Relaxed crystal structures

Sr3TiO5 (I4/mcm), relaxed in r2SCAN+rVV10:
{"group": "I4/mcm", "cell": {"a": 6.855, "c": 11.419}, "sites": [["Sr", "4a", 0, 0, 0.25], ["Sr", "8h", 0.1776, 0.6776, 0], ["Ti", "4b", 0, 0.5, 0.25], ["O", "4c", 0, 0, 0], ["O", "16l", 0.1461, 0.6461, 0.3475]]}

Sr3ZrO5 (I4/mcm), relaxed in r2SCAN+rVV10:
{"group": "I4/mcm", "cell": {"a": 6.882, "c": 12.072}, "sites": [["Sr", "4a", 0, 0, 0.25], ["Sr", "8h", 0.1801, 0.6801, 0], ["Zr", "4b", 0, 0.5, 0.25], ["O", "4c", 0, 0, 0], ["O", "16l", 0.157, 0.657, 0.3498]]}

Ca3TiO5 (I4/mcm), relaxed in r2SCAN+rVV10:
{"group": "I4/mcm", "cell": {"a": 6.462, "c": 11.13}, "sites": [["Ca", "4a", 0, 0, 0.25], ["Ca", "8h", 0.1795, 0.6795, 0], ["Ti", "4b", 0, 0.5, 0.25], ["O", "4c", 0, 0, 0], ["O", "16l", 0.1533, 0.6533, 0.3506]]}

Ca3ZrO5 (I4/mcm), relaxed in r2SCAN+rVV10:
{"group": "I4/mcm", "cell": {"a": 6.488, "c": 11.862}, "sites": [["Ca", "4a", 0, 0, 0.25], ["Ca", "8h", 0.1851, 0.6851, 0], ["Zr", "4b", 0, 0.5, 0.25], ["O", "4c", 0, 0, 0], ["O", "16l", 0.1665, 0.6665, 0.3509]]}

Sr3SnO5 (I4/mcm), relaxed in r2SCAN+rVV10:
{"group": "I4/mcm", "cell": {"a": 6.858, "c": 11.987}, "sites": [["Sr", "4a", 0, 0, 0.25], ["Sr", "8h", 0.1785, 0.6785, 0], ["Sn", "4b", 0, 0.5, 0.25], ["O", "4c", 0, 0, 0], ["O", "16l", 0.1545, 0.6545, 0.3522]]}

Ba3ZrO5 (I4/mcm), relaxed in r2SCAN+rVV10:
{"group": "I4/mcm", "cell": {"a": 7.286, "c": 12.448}, "sites": [["Ba", "4a", 0, 0, 0.25], ["Ba", "8h", 0.1803, 0.6803, 0], ["Zr", "4b", 0, 0.5, 0.25], ["O", "4c", 0, 0, 0], ["O", "16l", 0.15, 0.65, 0.346]]}
